Relaxed structures from a DFT study of TaN (P-6m2); WC-type structure, in biaxial tension in (10-10)

They can include metastable forms, forms that only their symmetry keeps from distorting, and reference structures, such as a clean host or a free molecule. Many lattices were held, and may come from another functional.

The crystal (TaN), relaxed in r2SCAN with its biaxial tensile strain held at 0.8% and its other strains free:
{"group": "Amm2", "cell": {"a": 2.908, "b": 2.959, "c": 5.064}, "sites": [["N", "2b", 0.5, 0, 0.6665], ["Ta", "2a", 0, 0, 0.0001]]}

The crystal (TaN), relaxed in r2SCAN with its biaxial tensile strain held at 2% and its other strains free:
{"group": "Amm2", "cell": {"a": 2.942, "b": 2.995, "c": 5.034}, "sites": [["N", "2b", 0.5, 0, 0.6666], ["Ta", "2a", 0, 0, 0.0001]]}

The crystal (TaN), relaxed in r2SCAN with its biaxial tensile strain held at 4% and its other strains free:
{"group": "Amm2", "cell": {"a": 3.0, "b": 3.053, "c": 4.99}, "sites": [["N", "2b", 0.5, 0, 0.3329], ["Ta", "2a", 0, 0, 0.0005]]}

The crystal (TaN), relaxed in r2SCAN with its biaxial tensile strain held at 6% and its other strains free:
{"group": "Amm2", "cell": {"a": 3.058, "b": 3.112, "c": 4.948}, "sites": [["N", "2b", 0.5, 0, 0.668], ["Ta", "2a", 0, 0, 0.9987]]}

The crystal (TaN), relaxed in r2SCAN with its biaxial tensile strain held at 8% and its other strains free:
{"group": "Amm2", "cell": {"a": 3.115, "b": 3.171, "c": 4.909}, "sites": [["N", "2b", 0.5, 0, 0.3307], ["Ta", "2a", 0, 0, 0.0026]]}

The crystal (TaN), relaxed in r2SCAN with its biaxial tensile strain held at 10% and its other strains free:
{"group": "Amm2", "cell": {"a": 3.173, "b": 3.229, "c": 4.87}, "sites": [["N", "2b", 0.5, 0, 0.6712], ["Ta", "2a", 0, 0, 0.9955]]}

The crystal (TaN), relaxed in r2SCAN with its biaxial tensile strain held at 12% and its other strains free:
{"group": "Amm2", "cell": {"a": 3.231, "b": 3.288, "c": 4.834}, "sites": [["N", "2b", 0.5, 0, 0.6737], ["Ta", "2a", 0, 0, 0.9929]]}

The crystal (TaN), relaxed in r2SCAN with its biaxial tensile strain held at 18% and its other strains free:
{"group": "Amm2", "cell": {"a": 3.404, "b": 3.464, "c": 4.709}, "sites": [["N", "2b", 0.5, 0, 0.6928], ["Ta", "2a", 0, 0, 0.9739]]}

The crystal (TaN), relaxed in r2SCAN with its biaxial tensile strain held at 17% and its other strains free:
{"group": "Amm2", "cell": {"a": 3.375, "b": 3.435, "c": 4.736}, "sites": [["N", "2b", 0.5, 0, 0.3157], ["Ta", "2a", 0, 0, 0.0177]]}

The crystal (TaN), relaxed in r2SCAN with its biaxial tensile strain held at 16% and its other strains free:
{"group": "Amm2", "cell": {"a": 3.346, "b": 3.406, "c": 4.755}, "sites": [["N", "2b", 0.5, 0, 0.6823], ["Ta", "2a", 0, 0, 0.9844]]}

The crystal (TaN), relaxed in r2SCAN with its biaxial tensile strain held at 14% and its other strains free:
{"group": "Amm2", "cell": {"a": 3.288, "b": 3.347, "c": 4.794}, "sites": [["N", "2b", 0.5, 0, 0.6774], ["Ta", "2a", 0, 0, 0.9893]]}

The crystal (TaN), relaxed in PBEsol with its biaxial tensile strain held at 0.8% and its other strains free:
{"group": "Amm2", "cell": {"a": 2.895, "b": 2.948, "c": 5.044}, "sites": [["N", "2b", 0.5, 0, 0.6665], ["Ta", "2a", 0, 0, 0.0002]]}

The crystal (TaN), relaxed in PBEsol with its biaxial tensile strain held at 2% and its other strains free:
{"group": "Amm2", "cell": {"a": 2.929, "b": 2.984, "c": 5.012}, "sites": [["N", "2b", 0.5, 0, 0.6664], ["Ta", "2a", 0, 0, 0.0003]]}

The crystal (TaN), relaxed in PBEsol with its biaxial tensile strain held at 4% and its other strains free:
{"group": "Amm2", "cell": {"a": 2.987, "b": 3.042, "c": 4.967}, "sites": [["N", "2b", 0.5, 0, 0.6667], ["Ta", "2a", 0, 0, 0.9999]]}

The crystal (TaN), relaxed in PBEsol with its biaxial tensile strain held at 6% and its other strains free:
{"group": "Amm2", "cell": {"a": 3.044, "b": 3.101, "c": 4.924}, "sites": [["N", "2b", 0.5, 0, 0.6674], ["Ta", "2a", 0, 0, 0.9993]]}

The crystal (TaN), relaxed in PBEsol with its biaxial tensile strain held at 8% and its other strains free:
{"group": "Amm2", "cell": {"a": 3.102, "b": 3.159, "c": 4.884}, "sites": [["N", "2b", 0.5, 0, 0.6685], ["Ta", "2a", 0, 0, 0.9982]]}

The crystal (TaN), relaxed in PBEsol with its biaxial tensile strain held at 10% and its other strains free:
{"group": "Amm2", "cell": {"a": 3.159, "b": 3.218, "c": 4.844}, "sites": [["N", "2b", 0.5, 0, 0.6701], ["Ta", "2a", 0, 0, 0.9966]]}

The crystal (TaN), relaxed in PBEsol with its biaxial tensile strain held at 12% and its other strains free:
{"group": "Amm2", "cell": {"a": 3.217, "b": 3.276, "c": 4.807}, "sites": [["N", "2b", 0.5, 0, 0.6722], ["Ta", "2a", 0, 0, 0.9944]]}

The crystal (TaN), relaxed in PBEsol with its biaxial tensile strain held at 14% and its other strains free:
{"group": "Amm2", "cell": {"a": 3.274, "b": 3.335, "c": 4.767}, "sites": [["N", "2b", 0.5, 0, 0.6751], ["Ta", "2a", 0, 0, 0.9915]]}

The crystal (TaN), relaxed in PBEsol with its biaxial tensile strain held at 18% and its other strains free:
{"group": "Amm2", "cell": {"a": 3.389, "b": 3.452, "c": 4.684}, "sites": [["N", "2b", 0.5, 0, 0.686], ["Ta", "2a", 0, 0, 0.9806]]}

The crystal (TaN), relaxed in PBEsol with its biaxial tensile strain held at 16% and its other strains free:
{"group": "Amm2", "cell": {"a": 3.332, "b": 3.393, "c": 4.726}, "sites": [["N", "2b", 0.5, 0, 0.6796], ["Ta", "2a", 0, 0, 0.987]]}

The crystal (TaN), relaxed in RPBE with its biaxial tensile strain held at 0.8% and its other strains free:
{"group": "Amm2", "cell": {"a": 2.936, "b": 2.988, "c": 5.112}, "sites": [["N", "2b", 0.5, 0, 0.6666], ["Ta", "2a", 0, 0, 0.0001]]}

The crystal (TaN), relaxed in RPBE with its biaxial tensile strain held at 2% and its other strains free:
{"group": "Amm2", "cell": {"a": 2.971, "b": 3.023, "c": 5.082}, "sites": [["N", "2b", 0.5, 0, 0.6666], ["Ta", "2a", 0, 0, 0]]}

The crystal (TaN), relaxed in RPBE with its biaxial tensile strain held at 4% and its other strains free:
{"group": "Amm2", "cell": {"a": 3.029, "b": 3.083, "c": 5.038}, "sites": [["N", "2b", 0.5, 0, 0.6671], ["Ta", "2a", 0, 0, 0.9995]]}

The crystal (TaN), relaxed in RPBE with its biaxial tensile strain held at 6% and its other strains free:
{"group": "Amm2", "cell": {"a": 3.088, "b": 3.142, "c": 4.996}, "sites": [["N", "2b", 0.5, 0, 0.6681], ["Ta", "2a", 0, 0, 0.9986]]}

The crystal (TaN), relaxed in RPBE with its biaxial tensile strain held at 8% and its other strains free:
{"group": "Amm2", "cell": {"a": 3.146, "b": 3.201, "c": 4.958}, "sites": [["N", "2b", 0.5, 0, 0.3305], ["Ta", "2a", 0, 0, 0.0029]]}

The crystal (TaN), relaxed in RPBE with its biaxial tensile strain held at 10% and its other strains free:
{"group": "Amm2", "cell": {"a": 3.204, "b": 3.26, "c": 4.919}, "sites": [["N", "2b", 0.5, 0, 0.6715], ["Ta", "2a", 0, 0, 0.9952]]}

The crystal (TaN), relaxed in RPBE with its biaxial tensile strain held at 12% and its other strains free:
{"group": "Amm2", "cell": {"a": 3.262, "b": 3.32, "c": 4.882}, "sites": [["N", "2b", 0.5, 0, 0.6741], ["Ta", "2a", 0, 0, 0.9926]]}

The crystal (TaN), relaxed in RPBE with its biaxial tensile strain held at 18% and its other strains free:
{"group": "Amm2", "cell": {"a": 3.437, "b": 3.497, "c": 4.756}, "sites": [["N", "2b", 0.5, 0, 0.2954], ["Ta", "2a", 0, 0, 0.0379]]}

The crystal (TaN), relaxed in RPBE with its biaxial tensile strain held at 14% and its other strains free:
{"group": "Amm2", "cell": {"a": 3.321, "b": 3.379, "c": 4.842}, "sites": [["N", "2b", 0.5, 0, 0.6779], ["Ta", "2a", 0, 0, 0.9887]]}

The crystal (TaN), relaxed in RPBE with its biaxial tensile strain held at 17% and its other strains free:
{"group": "Amm2", "cell": {"a": 3.408, "b": 3.468, "c": 4.786}, "sites": [["N", "2b", 0.5, 0, 0.3131], ["Ta", "2a", 0, 0, 0.0202]]}

The crystal (TaN), relaxed in RPBE with its biaxial tensile strain held at 15.05% and its other strains free:
{"group": "Amm2", "cell": {"a": 3.351, "b": 3.41, "c": 4.823}, "sites": [["N", "2b", 0.5, 0, 0.6805], ["Ta", "2a", 0, 0, 0.9862]]}

The crystal (TaN), relaxed in RPBE with its biaxial tensile strain held at 16% and its other strains free:
{"group": "Amm2", "cell": {"a": 3.379, "b": 3.438, "c": 4.805}, "sites": [["N", "2b", 0.5, 0, 0.6832], ["Ta", "2a", 0, 0, 0.9835]]}
